Relaxed structures from a DFT study of the aqueous cleavage of the Si-F bond of SiH2(SiH3)-F (a cluster model of silicon after a halogen's etch) by acid hydrolysis with H3O⁺; 3 further explicit waters

They can include metastable forms and fragments. Learned potentials proposed many of the starting structures.

The reactants' complex (1 F, 14 H, 4 O and 2 Si atoms, charge +1, singlet), relaxed in B3LYP-D4 in a continuum of water:
21
pbc="F F F"
Si 0.472 -1.839 0.806
Si -0.728 -0.573 2.384
F -1.781 -1.653 3.065
O 0.838 1.444 1.282
O 1.754 0.152 -2.543
O -2.264 0.376 -1.258
O 0.042 1.511 -1.191
H 1.797 -1.237 0.51
H -0.303 -1.939 -0.459
H 0.675 -3.21 1.343
H -1.612 0.476 1.836
H 0.076 -0.085 3.526
H 0.363 1.521 -0.227
H 1.797 1.316 1.365
H 0.648 2.263 1.769
H 1.684 0.301 -3.5
H 1.64 -0.806 -2.428
H -2.749 0.569 -2.076
H -2.182 -0.592 -1.235
H -0.872 1.048 -1.226
H 0.707 0.957 -1.741

The products' complex (1 F, 14 H, 4 O and 2 Si atoms, charge +1, singlet), relaxed in B3LYP-D4 in a continuum of water:
21
pbc="F F F"
Si 1.818 1.755 -0.586
Si 1.007 0.165 -2.116
F -2.334 0.891 1.262
O -0.292 0.315 2.306
O 0.667 -1.784 1.062
O -2.508 -0.169 -0.899
O -0.098 -0.861 -1.367
H 0.694 2.556 -0.034
H 2.519 1.077 0.535
H 2.774 2.669 -1.266
H 0.249 0.798 -3.221
H 2.117 -0.642 -2.686
H -0.439 0.115 3.247
H 0.086 -0.518 1.874
H -1.266 0.582 1.825
H 0.287 -2.635 1.337
H 1.629 -1.884 1.158
H -3.081 -0.954 -0.844
H -1.555 -0.483 -1.13
H -2.465 0.292 0.06
H 0.192 -1.284 -0.516

An intermediate (1 F, 14 H, 4 O and 2 Si atoms, charge +1, singlet), relaxed in B3LYP-D4 in a continuum of water:
21
pbc="F F F"
Si -2.019 -0.517 0.629
Si -1.072 0.627 2.448
F -2.312 0.6 3.579
O 1.674 -1.709 -0.146
O 0.88 -0.668 -2.329
O 0.808 0.752 0.966
O 0.325 1.723 -1.655
H -1.225 -1.732 0.304
H -2.049 0.353 -0.577
H -3.414 -0.944 0.923
H -0.015 -0.075 3.207
H -0.884 2.085 2.3
H 1.234 -1.129 -1.472
H 1.58 -0.691 -3.007
H 2.596 -2.016 -0.125
H 0.856 2.422 -2.072
H 0.666 0.32 -2.109
H 0.658 1.219 0.118
H 1.188 -0.112 0.703
H 1.132 -2.467 0.131
H -0.605 1.959 -1.818
